Relaxed structures: Fm-3m NaCl(100) on Pa-3 PtP2(100)

2 cells of NaCl(100) on 1 of PtP2(100), with [010] along [010]; the film is strained by +2.9% and +2.9% in the plane and −1.0% along its normal. The learned potential PET-MAD placed the film on the substrate, for up to three pairs of terminations. DFT then relaxed up to 6 Å on each side of the interface, with the rest of the substrate held and the rest of the film rigid, and the same atoms of each slab alone.

The interface (14 Cl, 14 Na, 32 P and 16 Pt atoms), relaxed in r2SCAN+rVV10:
76
Lattice="5.7128 0 0 0 5.7128 0 0 0 53.76" pbc="T T F"
P 5.02 0.727 6.729
P 3.548 3.588 6.734
Pt 2.9 0.003 7.412
Pt 5.668 2.86 7.41
P 2.221 2.241 7.832
P 0.633 5.098 7.834
P 5.078 2.217 9.555
P 3.492 5.073 9.558
Pt 2.852 2.851 10.167
Pt 0.004 5.709 10.168
P 2.219 0.636 10.775
P 0.638 3.492 10.774
P 5.085 0.628 12.38
P 3.484 3.484 12.38
Pt 2.856 0 13.008
Pt 0 2.856 13.008
P 2.228 2.228 13.636
P 0.628 5.085 13.636
P 5.085 2.228 15.236
P 3.484 5.085 15.236
Pt 0 0 15.864
Pt 2.856 2.856 15.864
P 2.228 0.628 16.492
P 0.628 3.484 16.492
P 5.085 0.628 18.093
P 3.484 3.484 18.093
Pt 2.856 0 18.721
Pt 0 2.856 18.721
P 2.228 2.228 19.348
P 0.628 5.085 19.348
P 5.085 2.228 20.949
P 3.484 5.085 20.949
Pt 0 0 21.577
Pt 2.856 2.856 21.577
P 2.228 0.628 22.205
P 0.628 3.484 22.205
P 5.074 0.633 23.811
P 3.489 3.49 23.811
Pt 5.702 2.853 24.437
Pt 2.859 5.71 24.439
P 2.227 2.216 25.057
P 0.619 5.074 25.062
P 5.081 2.28 26.7
P 3.47 5.135 26.704
Pt 0.029 0.028 27.165
Pt 2.808 2.884 27.16
P 2.19 0.742 27.86
P 0.645 3.595 27.863
Cl 5.54 0.587 30.476
Cl 2.878 3.447 30.535
Na 5.65 3.428 30.641
Na 2.758 0.574 30.655
Cl 2.742 0.549 33.343
Na 5.599 0.546 33.294
Na 2.782 3.405 33.311
Cl 5.641 3.404 33.338
Na 2.76 0.543 36.08
Cl 5.616 0.543 36.08
Cl 2.76 3.399 36.08
Na 5.616 3.399 36.08
Cl 2.76 0.543 38.829
Na 5.616 0.543 38.829
Na 2.76 3.399 38.829
Cl 5.616 3.399 38.829
Na 2.76 0.543 41.578
Cl 5.616 0.543 41.578
Cl 2.76 3.399 41.578
Na 5.616 3.399 41.578
Cl 2.761 0.542 44.317
Na 5.631 0.55 44.347
Na 2.774 3.407 44.347
Cl 5.618 3.399 44.317
Na 2.766 0.545 47.027
Na 5.622 3.401 47.027
Cl 5.621 0.542 47.128
Cl 2.764 3.399 47.128

The strained slab of Fm-3m NaCl(100) alone (14 Cl and 14 Na atoms), relaxed in r2SCAN+rVV10:
28
Lattice="5.7128 0 0 0 5.7128 0 0 0 30.24" pbc="T T F"
Cl 5.594 0.504 6.832
Cl 2.742 3.36 6.818
Na 2.745 0.507 6.926
Na 5.588 3.36 6.93
Cl 2.736 0.505 9.634
Na 5.592 0.506 9.6
Na 2.737 3.361 9.597
Cl 5.59 3.362 9.634
Na 2.735 0.507 12.374
Cl 5.591 0.507 12.374
Cl 2.735 3.364 12.374
Na 5.591 3.364 12.374
Cl 2.735 0.507 15.123
Na 5.591 0.507 15.123
Na 2.735 3.364 15.123
Cl 5.591 3.364 15.123
Na 2.735 0.507 17.872
Cl 5.591 0.507 17.872
Cl 2.735 3.364 17.872
Na 5.591 3.364 17.872
Cl 2.736 0.507 20.611
Na 5.605 0.515 20.641
Na 2.749 3.371 20.641
Cl 5.592 3.363 20.611
Na 2.74 0.509 23.321
Na 5.596 3.366 23.321
Cl 5.595 0.507 23.422
Cl 2.739 3.363 23.422
